Relaxed point defects in Y3GaO6 (Cmc21)

Each is one defect in a periodic cell, named by the atoms that it adds and removes. Nearby atoms may have rearranged, and its site needn't be the most stable one. Unless it was free, the lattice is the bulk crystal's, which may come from another functional.

Y in place of one O atom (Ga8O47Y25, charge +6, atomic moments summing to 0.9 μB), loosely relaxed in r2SCAN:
80
Lattice="-8.845 0 5.4031 -8.845 0 -5.4031 0 -11.0942 0" pbc="T T T"
Ga -8.841 -3.346 -4.972
O -8.843 -7.902 -4.219
O -8.842 -5.016 -3.98
O -10.194 -2.429 -4.047
O -7.489 -2.428 -4.046
O -10.114 -10.588 -3.81
O -7.57 -10.588 -3.81
Ga -8.842 -9.348 -3.017
Y -13.174 -6.697 -2.733
Y -4.509 -6.698 -2.734
Y -10.744 -3.993 -2.555
Y -6.942 -3.994 -2.555
Y -8.842 -1.148 -2.616
Y -11.701 -9.988 -2.351
Y -5.984 -9.988 -2.351
Y -8.844 -6.636 -2.354
Ga -13.368 -2.057 -2.18
Ga -4.317 -2.058 -2.18
O -9.947 -8.569 -1.56
O -7.738 -8.569 -1.56
O -10.723 -5.913 -1.474
O -6.969 -5.912 -1.473
O -8.843 -3.238 -1.438
O -13.305 -0.364 -1.402
O -4.38 -0.365 -1.402
O -13.19 -8.623 -1.329
O -4.495 -8.623 -1.329
O -14.465 -5.669 -1.216
O -3.22 -5.669 -1.217
O -12.008 -2.911 -1.194
O -5.677 -2.911 -1.193
O -14.755 -2.83 -1.215
O -2.931 -2.831 -1.215
O -10.292 -0.213 -1.191
O -7.393 -0.213 -1.19
Y -8.843 -10.054 0.128
Y -1.809 -6.72 0.149
Y -13.354 -4.246 0.145
Y -4.331 -4.246 0.146
Y -15.876 -6.72 0.15
Y -11.559 -1.19 0.333
Y -6.126 -1.19 0.334
Y -14.982 -1.034 0.288
Y -2.702 -1.035 0.288
Ga -8.842 -3.488 0.405
Ga -13.337 -8.953 0.472
Ga -4.349 -8.953 0.472
Y -10.597 -6.756 0.49
Y -7.089 -6.756 0.491
O -8.843 -5.232 1.118
O -13.34 -10.636 1.299
O -4.344 -10.636 1.299
O -8.843 -7.99 1.294
O -14.72 -8.146 1.427
O -2.965 -8.146 1.427
O -11.908 -5.355 1.439
O -5.777 -5.355 1.44
O -10.232 -2.683 1.388
O -7.453 -2.683 1.389
O -13.334 -2.341 1.421
O -4.351 -2.341 1.421
O -10.271 -10.948 1.53
O -7.414 -10.948 1.53
O -11.959 -8.166 1.466
O -5.726 -8.166 1.467
O -14.698 -5.308 1.501
O -2.986 -5.308 1.5
Y -8.842 -1.213 2.738
Y -11.56 -9.904 2.955
Y -6.125 -9.904 2.955
Y -10.608 -4.317 2.977
Y -7.077 -4.317 2.977
Ga -8.842 -7.612 3.109
O -8.842 -5.94 3.942
O -10.266 -8.415 4.006
O -7.418 -8.414 4.006
O -8.842 -3.206 4.018
O -10.262 -0.154 4.198
O -7.423 -0.154 4.199
Y -8.842 -9.89 5.114

Ga in place of one O atom (Ga9O47Y24, charge +1), loosely relaxed in r2SCAN:
80
Lattice="-8.845 0 5.4031 -8.845 0 -5.4031 0 -11.0942 0" pbc="T T T"
Ga -8.866 -3.416 -4.958
O -9.062 -7.973 -4.329
O -8.85 -5.129 -4.173
O -7.436 -2.684 -4.007
O -10.248 -2.609 -4.01
O -7.42 -10.97 -3.943
O -10.282 -10.912 -3.941
Y -13.288 -6.669 -2.68
Y -8.869 -1.139 -2.705
Y -5.942 -10.297 -2.494
Y -11.519 -9.86 -2.488
Ga -8.932 -7.343 -2.528
Y -7.183 -4.475 -2.465
Y -10.598 -4.329 -2.425
Ga -4.417 -2.269 -2.283
Ga -13.24 -2.112 -2.293
Ga -6.759 -7.791 -1.989
O -4.427 -0.56 -1.49
O -13.266 -0.417 -1.515
O -4.334 -8.756 -1.437
O -13.261 -8.685 -1.359
O -10.068 -8.407 -1.436
O -9.092 -5.766 -1.352
O -8.812 -3.092 -1.4
O -5.941 -6.103 -1.256
O -3.039 -5.663 -1.26
O -5.791 -3.094 -1.311
O -14.624 -2.922 -1.323
O -11.864 -2.888 -1.3
O -2.988 -2.938 -1.293
O -14.745 -5.729 -1.188
O -11.926 -5.716 -1.229
O -7.41 -0.192 -1.223
O -10.262 -0.131 -1.234
Y -8.835 -9.949 -0.022
Y -13.281 -4.403 0.003
Y -4.376 -4.392 0.034
Y -10.554 -6.7 0.166
Y -1.799 -6.742 0.182
Y -15.008 -1.238 0.194
Y -11.554 -1.153 0.232
Y -2.715 -1.159 0.229
Y -16.039 -6.719 0.313
Y -6.135 -1.182 0.287
Ga -13.297 -8.966 0.445
Ga -4.51 -8.927 0.397
Ga -8.822 -3.372 0.416
Y -7.202 -6.583 0.519
O -13.241 -10.681 1.183
O -4.48 -10.638 1.177
O -11.884 -8.157 1.329
O -8.859 -7.917 1.288
O -8.769 -5.036 1.304
O -13.267 -2.389 1.293
O -4.401 -2.389 1.293
O -10.225 -10.879 1.433
O -5.86 -8.117 1.439
O -3.114 -8.144 1.377
O -11.751 -5.326 1.439
O -10.225 -2.594 1.381
O -7.438 -2.584 1.413
O -7.422 -10.885 1.462
O -14.594 -5.381 1.518
O -3 -5.362 1.48
O -5.819 -5.271 1.501
O -14.697 -8.216 1.566
Y -13.058 -6.653 2.624
Y -8.834 -1.113 2.682
Y -11.492 -9.917 2.924
Y -10.498 -4.34 2.944
Y -6.12 -9.924 2.954
Y -7.136 -4.321 3.017
Ga -8.828 -7.674 3.133
O -8.868 -5.969 3.918
O -10.269 -8.452 3.991
O -8.827 -3.124 4.032
O -7.443 -8.468 4.106
O -10.263 -0.176 4.158
O -7.414 -0.188 4.155
Y -8.851 -9.969 5.391

Ga in place of one O atom (Ga9O47Y24, charge +3), loosely relaxed in r2SCAN:
80
Lattice="-8.845 0 5.4031 -8.845 0 -5.4031 0 -11.0942 0" pbc="T T T"
Ga -8.854 -3.414 -4.963
O -8.811 -5.126 -4.187
O -8.892 -7.918 -4.143
O -7.47 -11.009 -3.975
O -7.432 -2.667 -4.008
O -10.246 -2.624 -4.013
O -10.295 -10.904 -3.911
Y -8.904 -1.15 -2.699
Y -5.978 -10.416 -2.604
Y -11.591 -9.939 -2.453
Y -7.132 -4.374 -2.507
Y -10.544 -4.363 -2.446
Ga -8.89 -7.663 -2.332
Ga -4.385 -2.257 -2.291
Ga -13.204 -2.113 -2.31
Ga -6.451 -7.817 -1.947
O -8.872 -5.998 -1.454
O -4.403 -0.525 -1.53
O -13.262 -0.415 -1.531
O -13.306 -8.66 -1.362
O -4.748 -8.716 -1.427
O -8.808 -3.165 -1.41
O -14.604 -2.915 -1.352
O -10.15 -8.52 -1.32
O -5.937 -6.126 -1.319
O -5.768 -3.066 -1.309
O -11.839 -2.913 -1.321
O -2.967 -2.924 -1.301
O -14.698 -5.7 -1.242
O -11.859 -5.738 -1.243
O -2.995 -5.67 -1.237
O -10.28 -0.187 -1.207
O -7.425 -0.139 -1.217
Y -8.915 -9.998 0.049
Y -0.021 -9.955 0.01
Y -13.247 -4.381 -0.043
Y -4.328 -4.357 0.049
Y -15.032 -1.261 0.136
Y -16.008 -6.665 0.203
Y -10.535 -6.7 0.186
Y -1.728 -6.71 0.249
Y -11.581 -1.177 0.247
Y -2.703 -1.162 0.237
Y -6.14 -1.166 0.296
Ga -13.301 -8.923 0.446
Ga -4.526 -8.924 0.444
Ga -8.836 -3.343 0.415
Y -7.253 -6.517 0.494
O -13.263 -10.649 1.161
O -4.485 -10.637 1.17
O -8.813 -5.041 1.241
O -8.867 -7.919 1.297
O -13.293 -2.385 1.286
O -4.398 -2.373 1.278
O -3.097 -8.158 1.356
O -11.895 -8.121 1.366
O -5.915 -8.103 1.381
O -11.729 -5.274 1.42
O -5.816 -5.257 1.448
O -10.226 -2.577 1.393
O -7.447 -2.576 1.403
O -10.3 -10.875 1.488
O -7.455 -10.892 1.475
O -14.602 -5.382 1.479
O -2.985 -5.361 1.484
O -14.709 -8.168 1.59
Y -13.005 -6.554 2.582
Y -4.429 -6.662 2.698
Y -8.861 -1.109 2.712
Y -11.546 -9.923 2.95
Y -6.176 -9.895 2.96
Y -10.468 -4.321 2.961
Y -7.106 -4.281 2.977
Ga -8.89 -7.676 3.137
O -8.845 -5.965 3.909
O -8.798 -3.111 4.029
O -7.5 -8.455 4.118
O -10.342 -8.42 4.053
O -7.445 -0.156 4.159
O -10.279 -0.135 4.179

Ga in place of one O atom (Ga9O47Y24, charge +5), loosely relaxed in r2SCAN:
80
Lattice="-8.845 0 5.4031 -8.845 0 -5.4031 0 -11.0942 0" pbc="T T T"
Ga -8.894 -3.534 -4.992
O -8.802 -8.005 -4.106
O -8.895 -5.201 -4.147
O -7.501 -2.758 -4.024
O -10.298 -2.717 -4.045
O -10.307 -11.002 -3.926
O -7.504 -0.015 -3.815
Y -5.986 -10.099 -2.798
Y -9.026 -1.329 -2.806
Y -7.212 -4.482 -2.499
Y -10.611 -4.424 -2.459
Y -11.492 -10 -2.389
Ga -8.854 -7.752 -2.305
Ga -4.583 -2.265 -2.301
Ga -13.208 -2.143 -2.275
O -7.438 -8.834 -1.457
O -13.286 -8.742 -1.503
O -4.9 -0.562 -1.547
O -13.225 -0.446 -1.5
O -4.414 -8.815 -1.356
O -8.788 -6.09 -1.429
O -8.871 -3.21 -1.408
O -10.21 -8.497 -1.284
O -11.89 -5.757 -1.252
O -5.893 -3.156 -1.264
O -14.63 -2.921 -1.327
O -11.834 -2.931 -1.307
O -3.138 -2.927 -1.328
O -5.929 -6.149 -1.184
O -3.031 -5.761 -1.248
O -14.683 -5.732 -1.21
O -10.062 -0.228 -1.172
Ga -5.962 -7.946 -0.824
Y -0.045 -10.005 0.015
Y -4.394 -4.485 0.022
Y -13.283 -4.399 -0.014
Y -8.976 -9.852 0.146
Y -15.947 -6.769 0.229
Y -10.616 -6.694 0.203
Y -15.065 -1.334 0.195
Y -2.712 -1.268 0.223
Ga -13.219 -8.954 0.314
Y -1.686 -6.716 0.252
Y -6.065 -1.36 0.336
Y -11.594 -1.181 0.255
Ga -8.945 -3.301 0.419
Ga -4.137 -9.177 0.523
Y -7.484 -6.292 0.538
O -5.762 -8.196 1.028
O -13.205 -10.646 1.149
O -4.37 -10.827 1.218
O -9.015 -4.994 1.245
O -7.392 -10.94 1.259
O -11.847 -8.167 1.327
O -8.848 -7.866 1.342
O -4.432 -2.472 1.316
O -13.329 -2.391 1.279
O -14.594 -8.219 1.365
O -11.839 -5.319 1.429
O -10.303 -2.554 1.431
O -7.518 -2.636 1.423
O -10.273 -10.891 1.499
O -2.922 -8.237 1.461
O -14.663 -5.402 1.514
O -3.034 -5.431 1.472
O -5.899 -5.291 1.515
Y -13.131 -6.641 2.536
Y -4.443 -6.687 2.711
Y -8.889 -1.152 2.702
Y -6.156 -10.001 2.924
Y -11.476 -9.875 2.907
Y -10.598 -4.338 2.955
Y -7.144 -4.307 3.07
Ga -8.843 -7.675 3.187
O -8.825 -5.972 3.942
O -7.424 -8.512 4.047
O -8.894 -3.141 4.026
O -10.245 -8.482 4.114
O -10.347 -0.181 4.168
O -7.444 -0.191 4.15

Ga in place of one O atom (Ga9O47Y24, charge -1), loosely relaxed in r2SCAN:
80
Lattice="-8.845 0 5.4031 -8.845 0 -5.4031 0 -11.0942 0" pbc="T T T"
Ga -8.841 -3.423 -4.987
O -8.843 -8.028 -4.125
O -8.841 -5.087 -4.137
O -10.255 -2.569 -4.111
O -7.429 -2.567 -4.111
O -10.274 -10.888 -3.948
O -7.412 -10.887 -3.949
Y -8.842 -1.122 -2.757
Y -10.837 -4.17 -2.549
Y -6.845 -4.168 -2.55
Y -11.541 -9.921 -2.443
Y -6.145 -9.921 -2.443
Ga -8.846 -7.601 -2.296
Ga -13.363 -2.074 -2.28
Ga -4.321 -2.073 -2.281
O -8.841 -3.162 -1.697
O -13.313 -0.387 -1.502
O -4.371 -0.386 -1.502
O -13.268 -8.717 -1.388
O -4.418 -8.716 -1.388
O -10.228 -8.516 -1.301
O -7.459 -8.515 -1.303
Ga -8.843 -5.416 -1.293
O -14.709 -2.902 -1.316
O -11.983 -2.853 -1.281
O -5.7 -2.852 -1.28
O -2.975 -2.901 -1.315
O -2.931 -5.75 -1.217
O -14.754 -5.75 -1.218
O -12.025 -5.725 -1.221
O -5.661 -5.726 -1.222
O -10.267 -0.22 -1.242
O -7.418 -0.22 -1.242
Y -8.843 -9.959 -0.022
Y -13.318 -4.419 -0.012
Y -4.369 -4.42 -0.014
Y -10.702 -6.755 0.241
Y -6.981 -6.758 0.238
Y -14.963 -1.128 0.231
Y -2.722 -1.128 0.231
Y -16.015 -6.735 0.297
Y -1.671 -6.735 0.296
Ga -8.844 -3.686 0.344
Y -11.526 -1.207 0.255
Y -6.161 -1.208 0.254
Ga -13.3 -8.996 0.425
Ga -4.384 -8.999 0.425
O -13.266 -10.696 1.2
O -4.419 -10.698 1.2
O -8.842 -7.927 1.273
O -10.201 -2.688 1.295
O -7.486 -2.689 1.293
O -13.285 -2.402 1.324
O -4.401 -2.403 1.324
O -14.666 -8.2 1.404
O -11.903 -8.224 1.398
O -5.782 -8.226 1.398
O -3.02 -8.201 1.403
O -10.258 -10.938 1.467
O -7.427 -10.94 1.467
O -14.643 -5.41 1.457
O -11.88 -5.372 1.484
O -5.805 -5.374 1.483
O -3.043 -5.409 1.457
O -8.844 -5.187 1.639
Y -13.226 -6.708 2.716
Y -4.459 -6.71 2.717
Y -8.844 -1.202 2.651
Y -11.54 -9.936 2.943
Y -6.145 -9.936 2.942
Y -10.526 -4.406 2.952
Y -7.16 -4.407 2.95
Ga -8.842 -7.644 3.107
O -8.842 -3.174 3.999
O -10.24 -8.489 4.055
O -7.445 -8.49 4.055
O -8.842 -6.064 4.116
O -10.252 -0.206 4.15
O -7.433 -0.207 4.15
Y -8.843 -9.962 5.358

Ga in place of one O atom (Ga9O47Y24, charge -3), relaxed in r2SCAN:
80
Lattice="-8.845 0 5.4031 -8.845 0 -5.4031 0 -11.0942 0" pbc="T T T"
Ga -8.843 -3.338 -5.039
O -8.843 -5.034 -4.357
O -8.845 -8.023 -4.074
O -10.239 -2.511 -4.107
O -7.448 -2.511 -4.106
O -10.304 -10.837 -3.954
O -7.386 -10.837 -3.954
Y -13.29 -6.677 -2.671
Y -4.4 -6.677 -2.67
Y -8.844 -1.051 -2.741
Y -10.716 -4.139 -2.525
Y -6.973 -4.14 -2.525
Y -11.571 -9.908 -2.428
Y -6.118 -9.908 -2.427
Ga -13.355 -2.102 -2.275
Ga -4.333 -2.103 -2.275
Ga -8.843 -7.625 -2.196
O -8.845 -2.769 -1.48
O -13.33 -0.393 -1.525
O -4.358 -0.394 -1.525
O -13.289 -8.71 -1.371
O -4.4 -8.711 -1.372
O -10.273 -8.574 -1.258
O -7.415 -8.574 -1.256
Ga -8.846 -5.553 -1.322
O -14.713 -2.901 -1.3
O -11.985 -2.86 -1.265
O -5.704 -2.861 -1.265
O -2.974 -2.903 -1.302
O -14.765 -5.749 -1.194
O -12.029 -5.719 -1.193
O -5.661 -5.719 -1.192
O -2.925 -5.749 -1.195
O -10.295 -0.176 -1.24
O -7.394 -0.176 -1.24
Y -8.844 -9.95 -0.005
Y -13.319 -4.423 0.004
Y -4.37 -4.424 0.003
Y -10.657 -6.761 0.239
Y -7.036 -6.758 0.243
Ga -8.843 -3.707 0.248
Y -11.483 -1.24 0.25
Y -6.204 -1.239 0.25
Y -14.946 -1.104 0.239
Y -2.742 -1.105 0.238
Y -16.038 -6.694 0.335
Y -1.651 -6.695 0.335
Ga -13.291 -8.967 0.445
Ga -4.4 -8.966 0.445
O -13.269 -10.682 1.189
O -4.421 -10.682 1.188
O -8.846 -8.015 1.348
O -10.205 -2.7 1.312
O -7.483 -2.699 1.312
O -13.268 -2.376 1.319
O -4.42 -2.376 1.319
O -14.651 -8.159 1.426
O -11.896 -8.237 1.447
O -5.794 -8.236 1.446
O -3.039 -8.159 1.426
O -10.257 -10.952 1.479
O -7.432 -10.952 1.479
O -14.672 -5.362 1.49
O -11.892 -5.362 1.506
O -5.795 -5.361 1.506
O -3.017 -5.362 1.49
O -8.841 -5.145 1.657
Y -8.844 -1.217 2.641
Y -10.516 -4.413 2.94
Y -7.17 -4.41 2.941
Y -11.535 -9.939 2.953
Y -6.154 -9.939 2.953
Ga -8.845 -7.694 3.146
O -8.844 -3.13 3.949
O -10.248 -8.515 4.112
O -7.441 -8.514 4.112
O -8.846 -6.1 4.084
O -10.246 -0.218 4.161
O -7.442 -0.218 4.161
Y -8.844 -9.948 5.376

Ga in place of one O atom (Ga9O47Y24, charge +2, atomic moments summing to 0.7 μB), loosely relaxed in r2SCAN:
80
Lattice="-8.845 0 5.4031 -8.845 0 -5.4031 0 -11.0942 0" pbc="T T T"
Ga -8.856 -3.415 -4.96
O -8.996 -7.945 -4.25
O -8.818 -5.127 -4.178
O -7.442 -10.987 -3.954
O -7.431 -2.675 -4.003
O -10.245 -2.621 -4.01
O -10.286 -10.911 -3.925
Y -13.278 -6.666 -2.692
Y -8.887 -1.144 -2.7
Y -5.959 -10.348 -2.536
Y -11.563 -9.905 -2.475
Y -7.152 -4.42 -2.483
Ga -8.931 -7.498 -2.442
Y -10.571 -4.349 -2.43
Ga -4.399 -2.264 -2.285
Ga -13.225 -2.114 -2.297
Ga -6.64 -7.787 -1.999
O -4.521 -8.718 -1.451
O -4.42 -0.546 -1.505
O -13.264 -0.416 -1.524
O -13.283 -8.677 -1.361
O -10.108 -8.468 -1.381
O -8.997 -5.883 -1.409
O -8.811 -3.132 -1.402
O -5.941 -6.122 -1.286
O -5.777 -3.083 -1.31
O -14.616 -2.921 -1.332
O -11.852 -2.901 -1.308
O -2.975 -2.929 -1.294
O -14.722 -5.716 -1.215
O -11.889 -5.729 -1.234
O -3.017 -5.659 -1.248
O -10.276 -0.161 -1.22
O -7.42 -0.175 -1.218
Y -8.878 -9.978 0.014
Y -0.014 -9.962 -0.001
Y -13.261 -4.399 -0.019
Y -4.353 -4.377 0.044
Y -10.546 -6.699 0.185
Y -1.766 -6.721 0.209
Y -15.017 -1.248 0.168
Y -11.568 -1.165 0.245
Y -2.708 -1.161 0.236
Y -16.021 -6.694 0.254
Y -6.135 -1.171 0.294
Ga -13.298 -8.955 0.444
Ga -4.509 -8.92 0.41
Ga -8.824 -3.35 0.421
Y -7.222 -6.553 0.509
O -13.253 -10.673 1.179
O -4.48 -10.632 1.172
O -11.887 -8.146 1.342
O -8.862 -7.919 1.291
O -8.788 -5.037 1.266
O -13.277 -2.392 1.291
O -4.398 -2.382 1.288
O -5.878 -8.109 1.409
O -3.1 -8.15 1.367
O -11.736 -5.3 1.432
O -10.224 -2.582 1.391
O -7.438 -2.577 1.413
O -10.266 -10.873 1.464
O -7.438 -10.888 1.469
O -14.595 -5.386 1.501
O -2.988 -5.359 1.483
O -5.817 -5.264 1.478
O -14.702 -8.2 1.566
Y -13.024 -6.608 2.605
Y -8.847 -1.106 2.698
Y -11.529 -9.913 2.942
Y -6.147 -9.907 2.953
Y -10.482 -4.329 2.951
Y -7.121 -4.301 2.999
Ga -8.862 -7.675 3.134
O -8.857 -5.966 3.914
O -10.309 -8.433 4.022
O -8.812 -3.116 4.032
O -7.473 -8.461 4.108
O -10.275 -0.153 4.169
O -7.428 -0.17 4.159

Ga in place of one O atom (Ga9O47Y24, charge +4, atomic moments summing to 0.7 μB), loosely relaxed in r2SCAN:
80
Lattice="-8.845 0 5.4031 -8.845 0 -5.4031 0 -11.0942 0" pbc="T T T"
Y -8.858 -9.965 -5.39
Ga -8.858 -3.416 -4.962
O -8.878 -7.923 -4.152
O -8.815 -5.132 -4.178
O -7.467 -11.019 -3.969
O -7.436 -2.671 -4.007
O -10.248 -2.618 -4.015
O -10.291 -10.903 -3.905
Y -13.255 -6.663 -2.7
Y -8.909 -1.143 -2.695
Y -5.964 -10.438 -2.601
Y -11.614 -9.972 -2.454
Y -7.12 -4.357 -2.523
Y -10.559 -4.323 -2.46
Ga -9.082 -7.597 -2.41
Ga -4.369 -2.261 -2.287
Ga -13.214 -2.099 -2.306
Ga -6.405 -7.771 -2.03
O -4.395 -0.527 -1.527
O -13.269 -0.407 -1.525
O -13.314 -8.658 -1.357
O -4.813 -8.727 -1.416
O -8.778 -6.074 -1.44
O -8.806 -3.194 -1.414
O -10.16 -8.532 -1.317
O -5.956 -6.15 -1.326
O -5.756 -3.069 -1.31
O -14.601 -2.916 -1.349
O -11.848 -2.908 -1.323
O -2.95 -2.915 -1.294
O -14.683 -5.696 -1.248
O -11.814 -5.743 -1.245
O -3.004 -5.646 -1.237
O -10.287 -0.195 -1.199
O -7.432 -0.1 -1.21
Y -13.236 -4.38 -0.049
Y -8.934 -10.005 0.072
Y -4.315 -4.324 0.073
Y -15.038 -1.273 0.131
Y -10.519 -6.695 0.216
Y -1.739 -6.7 0.217
Y -16.014 -6.647 0.175
Y -2.703 -1.153 0.237
Y -11.584 -1.186 0.255
Y -6.14 -1.155 0.301
Ga -13.291 -8.942 0.438
Ga -8.831 -3.348 0.414
Ga -4.532 -8.924 0.459
Y -7.24 -6.53 0.509
O -13.253 -10.652 1.165
O -4.483 -10.635 1.179
O -8.81 -5.053 1.231
O -8.865 -7.928 1.301
O -13.296 -2.393 1.291
O -4.398 -2.359 1.283
O -3.088 -8.159 1.351
O -11.912 -8.114 1.368
O -5.914 -8.102 1.397
O -11.713 -5.265 1.418
O -5.805 -5.258 1.444
O -10.219 -2.582 1.392
O -7.442 -2.579 1.396
O -10.307 -10.887 1.5
O -7.463 -10.896 1.481
O -14.589 -5.405 1.479
O -2.975 -5.363 1.483
O -14.755 -8.193 1.599
Y -12.969 -6.535 2.577
Y -8.858 -1.118 2.721
Y -11.545 -9.934 2.954
Y -6.189 -9.894 2.965
Y -10.454 -4.303 2.962
Y -7.09 -4.266 2.971
Ga -8.896 -7.683 3.14
O -8.847 -5.967 3.911
O -10.362 -8.41 4.044
O -8.786 -3.116 4.033
O -7.509 -8.454 4.127
O -7.448 -0.158 4.165
O -10.272 -0.129 4.184

Ga in place of one O atom (Ga9O47Y24, charge -2, atomic moments summing to 0.8 μB), loosely relaxed in r2SCAN:
80
Lattice="-8.845 0 5.4031 -8.845 0 -5.4031 0 -11.0942 0" pbc="T T T"
Ga -8.844 -3.376 -5.007
O -8.844 -5.063 -4.251
O -8.845 -8.03 -4.108
O -10.244 -2.538 -4.092
O -7.444 -2.538 -4.091
O -10.296 -10.848 -3.949
O -7.394 -10.848 -3.949
Y -13.293 -6.682 -2.67
Y -4.396 -6.683 -2.669
Y -8.844 -1.061 -2.742
Y -10.75 -4.152 -2.503
Y -6.94 -4.152 -2.502
Y -11.566 -9.913 -2.429
Y -6.123 -9.913 -2.428
Ga -8.843 -7.657 -2.251
Ga -13.367 -2.083 -2.273
Ga -4.322 -2.084 -2.274
O -8.845 -2.857 -1.524
O -13.331 -0.384 -1.511
O -4.358 -0.385 -1.511
O -13.281 -8.704 -1.371
O -4.407 -8.704 -1.371
O -10.255 -8.56 -1.268
O -7.433 -8.561 -1.266
Ga -8.845 -5.552 -1.319
O -14.718 -2.899 -1.305
O -11.991 -2.856 -1.271
O -5.698 -2.856 -1.272
O -2.97 -2.901 -1.306
O -14.763 -5.741 -1.197
O -12.027 -5.715 -1.193
O -5.663 -5.715 -1.192
O -2.926 -5.741 -1.197
O -10.289 -0.187 -1.235
O -7.399 -0.187 -1.235
Y -8.844 -9.956 -0.003
Y -13.327 -4.416 0.005
Y -4.362 -4.416 0.004
Y -10.674 -6.757 0.245
Y -7.017 -6.755 0.247
Y -14.957 -1.112 0.243
Y -2.732 -1.112 0.243
Y -16.029 -6.701 0.326
Y -1.661 -6.701 0.326
Ga -8.844 -3.664 0.265
Y -11.502 -1.224 0.256
Y -6.186 -1.223 0.256
Ga -13.3 -8.972 0.444
Ga -4.39 -8.972 0.444
O -13.273 -10.681 1.198
O -4.417 -10.681 1.198
O -8.845 -7.975 1.324
O -10.205 -2.692 1.309
O -7.484 -2.69 1.309
O -13.275 -2.382 1.325
O -4.413 -2.382 1.325
O -14.657 -8.163 1.425
O -11.899 -8.223 1.428
O -5.791 -8.222 1.427
O -3.033 -8.163 1.425
O -10.26 -10.946 1.481
O -7.429 -10.946 1.481
O -14.669 -5.364 1.493
O -11.888 -5.368 1.5
O -5.8 -5.367 1.5
O -3.02 -5.364 1.493
O -8.842 -5.149 1.598
Y -8.844 -1.208 2.654
Y -10.518 -4.406 2.941
Y -7.169 -4.404 2.941
Y -11.538 -9.933 2.952
Y -6.151 -9.932 2.952
Ga -8.845 -7.675 3.135
O -8.844 -3.152 3.979
O -10.247 -8.498 4.094
O -7.442 -8.497 4.094
O -8.846 -6.07 4.078
O -10.251 -0.211 4.16
O -7.438 -0.211 4.161
Y -8.844 -9.953 5.367

Ga in place of one Y atom (Ga9O48Y23, charge -2), loosely relaxed in r2SCAN:
80
Lattice="-8.845 0 5.4031 -8.845 0 -5.4031 0 -11.0942 0" pbc="T T T"
Ga -8.909 -3.38 -4.976
O -9.078 -4.987 -4.086
O -10.248 -10.937 -3.958
O -9.148 -8.215 -3.971
O -7.465 -2.641 -4.041
O -10.282 -2.547 -4.011
O -7.385 -10.93 -3.945
Y -13.263 -6.69 -2.699
Y -8.835 -1.136 -2.728
Y -6.096 -9.931 -2.473
Y -11.451 -9.837 -2.514
Y -7.161 -4.474 -2.525
Y -10.574 -4.366 -2.465
Ga -8.811 -7.721 -2.282
Ga -13.282 -2.158 -2.296
Ga -4.441 -2.18 -2.295
O -8.795 -6.021 -1.509
O -13.271 -0.462 -1.511
O -4.445 -0.468 -1.524
O -13.212 -8.738 -1.427
O -4.391 -8.734 -1.42
O -8.835 -3.155 -1.425
O -7.41 -8.505 -1.312
O -14.66 -2.965 -1.322
O -5.843 -2.971 -1.345
O -11.874 -2.91 -1.324
O -3.041 -2.931 -1.313
O -10.204 -8.481 -1.237
O -14.615 -5.763 -1.194
O -11.798 -5.755 -1.231
O -5.835 -5.77 -1.219
O -2.994 -5.731 -1.199
O -10.243 -0.167 -1.247
O -7.414 -0.198 -1.242
Y -8.814 -9.961 -0.003
Y -13.233 -4.438 -0.013
Y -4.424 -4.447 -0.003
Y -7.131 -6.726 0.249
Y -14.967 -1.209 0.234
Y -11.55 -1.151 0.221
Y -6.137 -1.212 0.217
Y -2.726 -1.141 0.231
Ga -15.775 -6.718 0.343
Y -10.493 -6.716 0.251
Y -1.549 -6.676 0.271
Ga -13.218 -8.952 0.401
Ga -4.403 -8.94 0.403
Ga -8.817 -3.41 0.397
O -8.811 -5.12 1.116
O -13.206 -10.669 1.176
O -4.383 -10.661 1.163
O -8.817 -7.948 1.289
O -13.239 -2.383 1.282
O -4.431 -2.393 1.282
O -14.562 -8.185 1.422
O -11.812 -8.176 1.374
O -5.812 -8.19 1.367
O -3.049 -8.117 1.362
O -10.222 -2.616 1.354
O -7.434 -2.648 1.398
O -7.394 -10.953 1.456
O -10.232 -10.918 1.462
O -11.783 -5.383 1.463
O -5.862 -5.379 1.497
O -3.034 -5.361 1.484
O -14.516 -5.263 1.543
Y -13.222 -6.676 2.696
Y -8.825 -1.152 2.695
Y -6.089 -9.97 2.931
Y -11.511 -9.899 2.932
Y -10.558 -4.382 2.937
Y -7.156 -4.469 3.03
Ga -8.811 -7.665 3.133
O -9.002 -5.904 3.691
O -7.474 -8.636 3.925
O -8.852 -3.144 4.007
O -10.23 -8.451 4.09
O -7.393 -0.261 4.162
O -10.252 -0.174 4.16
Y -8.803 -9.921 5.378
